Relaxed surfaces of YBiTeO6 (P212121)

Miller indices refer to the conventional cell with roughly a = 5.4 Å, b = 9.3 Å, c = 10.0 Å. A slab's termination, or an adsorbate's site, needn't be the most stable one. Unless it was free, the lattice is the bulk crystal's, which may come from another functional.

A (010) slab (8 Bi, 48 O, 8 Te and 8 Y atoms), relaxed in r2SCAN:
72
Lattice="5.3806 0 0 0 10.1138 0 0 0 33.0651" pbc="T T F"
Bi 2.891 8.525 7.811
O 4.657 5.466 7.948
O 2.073 2.397 8.095
O 1.685 6.676 8.381
O 3.996 0.295 8.544
Y 2.837 4.445 8.669
O 1.596 9.711 8.991
O 4.357 7.878 9.175
Te 0.086 6.266 9.445
Te 2.629 1.271 9.478
O 3.734 2.815 9.925
O 1.138 4.745 10.04
O 4.077 5.395 10.523
Y 5.295 9.538 10.492
O 1.075 1.569 10.611
O 0.698 7.37 10.866
O 3.371 0.404 11.055
Bi 5.23 3.419 11.395
Bi 2.493 6.626 12.341
O 0.703 9.709 12.606
O 3.414 2.75 12.811
O 3.783 8.484 12.986
Y 2.615 0.592 13.165
O 1.35 4.688 13.227
O 3.767 5.373 13.747
O 1.02 7.286 13.864
Te 5.3 8.858 14.138
Te 2.738 3.793 14.248
O 1.631 2.22 14.488
O 4.261 0.311 14.649
Y 0.057 5.664 15.193
O 1.313 9.736 15.163
O 4.25 3.428 15.403
O 4.637 7.808 15.573
O 1.931 4.617 15.78
Bi 0.17 1.575 16.039
Bi 2.861 8.539 17.026
O 4.621 5.497 17.285
O 1.947 2.306 17.492
O 1.559 6.686 17.662
O 4.003 0.378 17.902
Y 2.748 4.449 17.872
O 1.57 9.803 18.416
O 4.321 7.894 18.577
Te 0.047 6.321 18.817
Te 2.61 1.256 18.927
O 3.71 2.828 19.202
O 1.076 4.741 19.319
O 4.041 5.426 19.838
Y 5.306 9.522 19.9
O 1.093 1.63 20.079
O 0.723 7.363 20.254
O 3.393 0.405 20.459
Bi 5.183 3.487 20.724
Bi 2.539 6.695 21.671
O 0.681 9.709 22.011
O 3.388 2.744 22.199
O 1.387 4.719 22.542
O 3.765 8.545 22.454
Y 2.605 0.576 22.573
O 3.828 5.369 23.025
O 1.043 7.299 23.14
Te 2.776 3.848 23.621
Te 5.319 8.843 23.587
O 1.667 2.235 23.89
O 4.287 0.403 24.074
Y 0.147 5.669 24.396
O 1.306 9.819 24.522
O 4.376 3.438 24.684
O 4.764 7.717 24.971
O 1.967 4.648 25.117
Bi 0.201 1.589 25.254

A (102) slab (12 Bi, 72 O, 12 Te and 12 Y atoms), relaxed in r2SCAN:
108
Lattice="9.3651 0 0 0 14.7679 0 0 0 26.7325" pbc="T T F"
O 1.715 2.502 7.591
O 5.611 12.289 8.075
O 9.255 0.549 8.226
O 3.038 14.409 8.244
O 0.771 7.849 8.645
O 5.456 0.342 8.714
Y 3.511 1.834 8.653
Bi 2.007 5.783 8.698
O 0.087 11.714 8.813
Te 0.38 2.204 8.895
O 3.607 7.328 8.869
Te 4.525 13.42 8.958
O 0.255 4.094 9.115
Bi 2.684 9.268 9.105
Y 1.02 13.566 9.134
O 3.356 4.149 9.486
O 6.034 4.996 9.572
O 3.207 12.25 9.665
O 7.975 9.138 9.923
Bi 7.745 11.335 9.862
O 8.204 2.282 10.042
O 1.71 1.568 10.101
Y 5.685 7.312 10.097
O 4.94 2.321 10.242
O 7.89 6.614 10.274
Te 9.315 7.858 10.39
O 4.272 9.121 10.607
Te 4.819 4.172 10.745
O 1.129 6.262 10.658
O 8.361 13.752 10.679
Bi 6.528 0.744 10.751
O 1.361 9.157 10.79
O 5.029 13.73 10.79
Y 8.26 4.493 10.91
O 1.503 13.389 11.265
O 4.49 5.984 11.371
O 8.765 11.449 11.842
O 6.341 3.83 11.867
O 6.032 8.259 12.142
O 5.567 11.055 12.135
Y 3.486 12.676 12.063
O 3.741 3.729 12.303
O 9.109 8.048 12.316
Te 9.285 13.298 12.321
O 0.411 3.611 12.381
Te 4.571 9.438 12.504
Bi 1.844 1.807 12.615
O 3.028 10.582 12.552
O 0.168 0.391 12.825
Bi 2.881 5.931 12.92
Y 0.871 10.052 12.862
O 5.725 1.021 13.128
O 3.473 8.071 13.321
O 3.112 14.671 13.255
O 8.156 5.324 13.411
O 7.795 13.492 13.478
O 1.042 12.375 13.604
Bi 7.564 7.464 13.812
Y 5.554 3.343 13.871
O 4.851 13.004 13.908
Bi 6.526 11.589 14.118
O 7.71 2.813 14.18
Te 9.254 3.958 14.228
Te 4.602 0.097 14.412
O 4.427 5.347 14.416
O 8.423 9.666 14.429
O 5.094 9.784 14.351
O 0.884 2.341 14.598
O 1.35 5.137 14.591
Y 8.168 0.719 14.67
O 4.083 1.946 14.891
O 1.658 9.566 14.866
O 9.173 7.411 15.361
O 6.185 0.006 15.467
Y 3.578 8.902 15.822
O 6.043 4.239 15.943
O 0.346 14.433 15.943
Te 0.136 9.224 15.988
Bi 1.845 12.652 15.981
O 8.955 4.274 16.125
O 5.812 7.133 16.075
O 3.678 14.411 16.054
Te 4.632 5.537 16.342
O 3.207 6.781 16.458
O 0.257 11.074 16.49
Y 1.002 6.084 16.636
O 6.392 11.828 16.632
O 3.521 11.113 16.691
O 3.293 4.257 16.81
Bi 3.063 2.061 16.87
O 7.89 1.146 17.068
O 1.352 8.4 17.16
O 8.038 9.246 17.246
Bi 7.366 4.127 17.628
O 4.938 9.301 17.618
Y 5.702 14.597 17.599
Te 5.063 11.191 17.838
Te 9.208 14.743 17.774
O 4.769 1.681 17.92
O 8.29 6.068 17.864
Bi 6.69 7.612 18.035
O 0.774 13.054 18.018
O 5.454 5.546 18.088
Y 8.194 11.561 18.08
O 4.573 12.846 18.507
O 7.721 13.755 18.488
O 0.929 1.106 18.658
O 6.397 10.894 19.141

A (101) slab (12 Bi, 72 O, 12 Te and 12 Y atoms), relaxed in r2SCAN with the first 42 atoms held:
108
Lattice="9.3651 0 0 0 11.456 0 0 0 29.4035" pbc="T T F"
Bi 2.824 6.443 12.032
O 3.705 4.168 12.123
O 5.151 10.604 12.253
O 0.468 4.137 12.4
O 8.387 10.573 12.53
Bi 7.506 8.298 12.621
Bi 1.859 2.405 12.931
O 8.151 6.061 12.889
O 1.577 10.317 13.072
O 4.36 6.315 13.641
O 5.896 1.908 13.727
Y 5.683 4.429 13.73
O 0.322 1.143 13.936
Y 3.682 10.091 13.854
O 1.374 6.279 13.951
O 3.309 0.906 14.139
Te 9.314 5.03 14.054
Te 0.051 10.695 14.171
O 7.788 3.907 14.354
O 8.897 8.825 14.354
O 5.66 8.613 14.535
O 0.978 3.601 14.869
O 4.214 3.388 15.049
O 3.105 8.307 15.05
Te 4.734 1.518 15.233
O 7.991 11.308 15.264
Te 4.631 7.184 15.35
Y 8.364 2.122 15.55
O 6.056 5.935 15.453
O 5.005 11.071 15.467
Y 1.001 7.784 15.674
O 1.214 10.306 15.677
O 9.043 5.899 15.763
O 6.26 1.897 16.331
O 3.469 6.153 16.515
Bi 6.541 9.809 16.473
Bi 2.824 3.916 16.782
O 3.705 1.641 16.873
O 5.151 8.077 17.003
O 0.468 1.61 17.15
O 8.387 8.046 17.28
Bi 7.506 5.77 17.372
O 0.137 6.564 7.699
O 7.919 1.442 7.964
O 1.39 1.467 8.077
Bi 1.527 4.979 8.248
Bi 7.336 10.72 8.196
O 7.765 8.546 8.558
O 4.546 8.778 8.908
O 0.092 3.644 9.049
O 5.846 4.593 9.029
Y 5.887 6.984 9.134
O 1.233 8.811 9.084
Te 9.281 1.679 9.23
Te 9.261 7.555 9.308
Y 3.15 1.404 9.357
O 3.173 3.659 9.416
O 8.908 11.195 9.571
O 5.931 11.006 9.816
O 7.832 6.397 9.887
O 1.096 6.053 10.036
O 3.227 10.868 10.212
O 4.309 6.034 10.432
Te 4.733 4.116 10.456
O 4.911 2.16 10.578
O 8.133 2.233 10.642
Te 4.647 9.64 10.571
O 1.325 1.354 10.675
Y 8.303 4.524 10.85
O 5.998 8.346 10.925
Y 1.103 10.176 10.875
O 9.17 8.318 11.123
O 6.263 4.252 11.625
O 3.351 8.75 11.708
Bi 6.508 0.913 11.753
O 8.034 3.464 17.695
Bi 1.825 11.301 17.651
O 1.581 7.962 17.779
O 4.487 3.896 18.281
Y 5.785 2.038 18.529
O 1.316 3.868 18.478
Y 3.62 7.69 18.554
O 6.008 10.86 18.728
Te 9.33 2.574 18.832
O 3.451 9.98 18.762
O 0.229 10.053 18.826
Te 0.05 8.098 18.947
O 8.992 6.18 18.972
O 7.909 1.345 19.192
O 5.778 6.16 19.368
O 3.149 5.817 19.516
O 1.249 1.207 19.587
O 4.226 1.019 19.833
O 7.856 8.555 19.988
Y 7.832 10.809 20.046
Te 4.578 4.658 20.096
Te 4.598 10.534 20.174
O 5.916 3.403 20.32
Y 1.205 5.229 20.269
O 1.163 7.621 20.374
O 4.775 8.569 20.354
O 9.229 3.435 20.496
O 3.082 3.668 20.845
Bi 2.654 1.493 21.207
Bi 6.209 7.235 21.156
O 6.072 10.747 21.326
O 3.237 10.772 21.44
O 4.82 5.649 21.705

A (120) slab (12 Bi, 72 O, 12 Te and 12 Y atoms), relaxed in r2SCAN with the first 40 atoms held:
108
Lattice="10.1138 0 0 0 14.2656 0 0 0 25.9752" pbc="T T F"
O 5.48 8.564 11.052
O 2.214 4.475 11.182
O 7.271 3.583 11.261
O 0.423 13.759 11.391
O 9.822 11.034 11.731
O 9.691 2.526 12.005
O 4.663 3.402 11.973
Te 1.273 12.16 12.022
Te 3.784 5.127 12.11
O 3.42 7.031 12.225
O 7.786 7.414 12.346
O 6.693 10.541 12.291
O 5.451 13.849 12.263
Bi 3.485 1.028 12.354
O 2.843 13.168 12.54
Bi 1.572 8.425 12.583
O 2.328 10.713 12.652
Y 0.591 4.333 12.813
O 0.291 6.545 12.791
Y 4.466 11.572 12.906
Y 9.523 0.544 13.069
O 5.348 5.571 13.184
Y 5.648 7.783 13.162
O 7.385 1.403 13.323
Bi 6.628 3.691 13.392
O 7.9 13.214 13.435
O 2.729 4.703 13.629
Bi 8.542 11.088 13.622
O 1.637 1.575 13.685
O 8.477 5.085 13.75
O 0.394 12.534 13.712
Te 8.841 6.989 13.866
O 9.72 8.714 14.002
O 4.634 9.59 13.97
Te 6.33 14.222 13.953
O 4.765 1.083 14.244
O 5.48 12.623 14.584
O 2.214 8.534 14.714
O 7.271 7.642 14.793
O 0.423 3.553 14.923
O 2.385 0.478 7.694
O 0.635 9.457 7.855
O 3.96 2.82 8.333
O 0.119 6.605 8.486
O 2.677 6.744 8.529
O 4.874 13.719 8.535
O 9.654 12.759 8.557
Te 3.806 1.005 8.756
O 7.749 3.275 8.817
Te 1.332 8.049 8.81
O 5.442 9.74 8.761
Bi 3.544 11.091 8.935
O 6.563 6.35 9.021
Bi 1.307 4.521 9.146
Y 0.599 0.123 9.204
O 0.293 2.472 9.267
Y 4.718 7.464 9.311
O 2.913 9.079 9.369
Y 9.572 10.892 9.403
Y 5.727 3.744 9.636
O 7.37 11.621 9.801
O 7.944 9.135 9.888
O 5.308 1.478 10.013
Bi 8.31 6.91 10.052
Bi 6.581 13.931 10.145
O 2.689 0.717 10.224
O 1.744 11.813 10.163
O 8.454 0.966 10.276
Te 8.806 2.864 10.3
O 4.537 5.491 10.4
O 0.495 8.402 10.42
Te 6.39 10.134 10.4
O 9.7 4.638 10.473
O 4.757 11.318 10.678
O 9.814 0.799 15.297
O 4.643 7.479 15.502
Te 1.333 1.983 15.575
O 5.552 3.714 15.555
O 9.594 6.626 15.575
Te 3.749 9.252 15.675
O 3.397 11.151 15.699
O 6.801 0.304 15.812
O 7.745 11.4 15.751
Bi 1.524 12.451 15.83
Bi 3.253 5.206 15.923
O 0.251 10.639 15.962
O 2.887 2.981 16.087
O 2.313 0.496 16.174
Y 0.67 8.373 16.339
Y 4.515 1.225 16.572
O 7.97 3.037 16.607
Y 9.775 4.652 16.664
O 5.35 9.644 16.708
Bi 6.364 7.595 16.829
Y 5.656 11.994 16.771
Bi 8.601 1.026 17.04
O 1.506 5.767 16.954
O 0.385 2.376 17.215
Te 6.389 4.068 17.165
O 2.692 8.842 17.158
Te 8.863 11.112 17.219
O 7.734 5.373 17.446
O 9.931 12.664 17.441
O 4.597 13.623 17.419
O 5.176 5.512 17.489
O 9.017 9.296 17.642
O 5.692 2.66 18.12
O 7.442 11.638 18.281
